Relaxed crystal structures

Pb2Bi2Te4S (P-3m1), relaxed in r2SCAN+rVV10:
{"group": "P-3m1", "cell": {"a": 4.394, "c": 17.652}, "sites": [["Pb", "2d", "1/3", "2/3", 0.0914], ["Bi", "2c", 0, 0, 0.3189], ["Te", "2d", "1/3", "2/3", 0.4154], ["Te", "2d", "1/3", "2/3", 0.7969], ["S", "1a", 0, 0, 0]]}

LiBiHf2S6 (C2/m), relaxed in r2SCAN+rVV10:
{"group": "C2/m", "cell": {"a": 6.515, "b": 11.364, "c": 12.162, "beta": 100.22}, "sites": [["Li", "4g", 0, 0.3388, 0], ["Bi", "4i", 0.427, 0, 0.2645], ["Hf", "8j", 0.422, 0.3336, 0.2552], ["S", "4i", 0.7336, 0, 0.1286], ["S", "8j", 0.2038, 0.1805, 0.1305], ["S", "4i", 0.0945, 0, 0.3748], ["S", "8j", 0.642, 0.1816, 0.3752]]}

BiHfTaS6 (R3), relaxed in r2SCAN+rVV10:
{"group": "R3", "cell": {"a": 6.447, "c": 17.348}, "sites": [["Bi", "3a", 0, 0, 0], ["Hf", "3a", 0, 0, 0.3346], ["Ta", "3a", 0, 0, 0.6639], ["S", "9b", 0.3717, 0.0121, 0.0828], ["S", "9b", 0.6366, 0.0085, 0.9162]]}

Bi2Sc2Hf3S12 (P1), relaxed in r2SCAN+rVV10:
{"group": "P1", "cell": {"a": 6.515, "b": 6.539, "c": 12.092, "alpha": 95.43, "beta": 95.41, "gamma": 119.12}, "sites": [["Sc", "1a", 0, 0, 0], ["Sc", "1a", 0.925, 0.2568, 0.7563], ["Bi", "1a", 0.4141, 0.4129, 0.2769], ["Bi", "1a", 0.5938, 0.5924, 0.7429], ["Hf", "1a", 0.0849, 0.7499, 0.2663], ["Hf", "1a", 0.7506, 0.0838, 0.2663], ["Hf", "1a", 0.257, 0.9227, 0.7528], ["S", "1a", 0.7379, 0.7374, 0.1395], ["S", "1a", 0.0163, 0.3628, 0.1393], ["S", "1a", 0.3637, 0.0161, 0.1397], ["S", "1a", 0.0975, 0.0959, 0.3875], ["S", "1a", 0.4601, 0.8248, 0.3851], ["S", "1a", 0.8266, 0.4584, 0.3851], ["S", "1a", 0.2776, 0.2704, 0.886], ["S", "1a", 0.9982, 0.654, 0.8868], ["S", "1a", 0.647, 0.9893, 0.8858], ["S", "1a", 0.9109, 0.9045, 0.6341], ["S", "1a", 0.5458, 0.1831, 0.6375], ["S", "1a", 0.1888, 0.5519, 0.6377]]}

Bi2Sc2Hf3S12 (R3), relaxed in r2SCAN+rVV10:
{"group": "R3", "cell": {"a": 6.549, "c": 34.997}, "sites": [["Sc", "3a", 0, 0, 0], ["Sc", "3a", 0, 0, 0.5885], ["Bi", "3a", 0, 0, 0.1021], ["Bi", "3a", 0, 0, 0.9049], ["Hf", "3a", 0, 0, 0.4199], ["Hf", "3a", 0, 0, 0.7525], ["Hf", "3a", 0, 0, 0.2538], ["S", "9b", 0.3278, -0.0007, 0.047], ["S", "9b", 0.6681, -0.006, 0.962], ["S", "9b", 0.6114, 0.0012, 0.1291], ["S", "9b", 0.3834, -0.0032, 0.8785]]}

Bi2Sc2Hf3S12 (P1), relaxed in r2SCAN+rVV10:
{"group": "P1", "cell": {"a": 6.454, "b": 6.467, "c": 12.616, "alpha": 95.23, "beta": 95.28, "gamma": 119.73}, "sites": [["Bi", "1a", 0, 0, 0], ["Sc", "1a", 0.9257, 0.2571, 0.7484], ["Sc", "1a", 0.4227, 0.4242, 0.2792], ["Bi", "1a", 0.5907, 0.5914, 0.7324], ["Hf", "1a", 0.0912, 0.7605, 0.2816], ["Hf", "1a", 0.7598, 0.0928, 0.2816], ["Hf", "1a", 0.2573, 0.9254, 0.744], ["S", "1a", 0.7223, 0.724, 0.1615], ["S", "1a", 0.0426, 0.381, 0.1619], ["S", "1a", 0.379, 0.0441, 0.1618], ["S", "1a", 0.1246, 0.1256, 0.3892], ["S", "1a", 0.4628, 0.8017, 0.3874], ["S", "1a", 0.8003, 0.4636, 0.3874], ["S", "1a", 0.2871, 0.2813, 0.8735], ["S", "1a", 1.0019, 0.647, 0.8733], ["S", "1a", 0.6387, 0.9946, 0.8727], ["S", "1a", 0.9117, 0.9079, 0.6293], ["S", "1a", 0.5488, 0.1863, 0.6309], ["S", "1a", 0.1892, 0.5545, 0.6312]]}

Lu2Bi2Hf3S12 (P1), relaxed in r2SCAN+rVV10:
{"group": "P1", "cell": {"a": 6.53, "b": 6.558, "c": 12.639, "alpha": 95.33, "beta": 95.36, "gamma": 119.65}, "sites": [["Bi", "1a", 0, 0, 0], ["Lu", "1a", 0.9243, 0.2558, 0.7475], ["Lu", "1a", 0.4204, 0.422, 0.2802], ["Bi", "1a", 0.5894, 0.5899, 0.7346], ["Hf", "1a", 0.0874, 0.7568, 0.2801], ["Hf", "1a", 0.7561, 0.0891, 0.2801], ["Hf", "1a", 0.2566, 0.9229, 0.744], ["S", "1a", 0.7238, 0.7256, 0.1603], ["S", "1a", 0.0308, 0.3751, 0.1601], ["S", "1a", 0.3726, 0.0323, 0.1602], ["S", "1a", 0.1108, 0.1117, 0.3888], ["S", "1a", 0.4597, 0.8094, 0.387], ["S", "1a", 0.808, 0.4598, 0.387], ["S", "1a", 0.2902, 0.2748, 0.8752], ["S", "1a", 0.0026, 0.6506, 0.8742], ["S", "1a", 0.6322, 0.9855, 0.8747], ["S", "1a", 0.9073, 0.893, 0.6292], ["S", "1a", 0.5355, 0.1852, 0.6302], ["S", "1a", 0.1997, 0.5624, 0.6303]]}

BiHfTaS6 (R3), relaxed in r2SCAN:
{"group": "R3", "cell": {"a": 6.474, "c": 18.137}, "sites": [["Bi", "3a", 0, 0, 0], ["Hf", "3a", 0, 0, 0.334], ["Ta", "3a", 0, 0, 0.6631], ["S", "9b", 0.3723, 0.012, 0.0784], ["S", "9b", 0.6373, 0.0089, 0.9195]]}
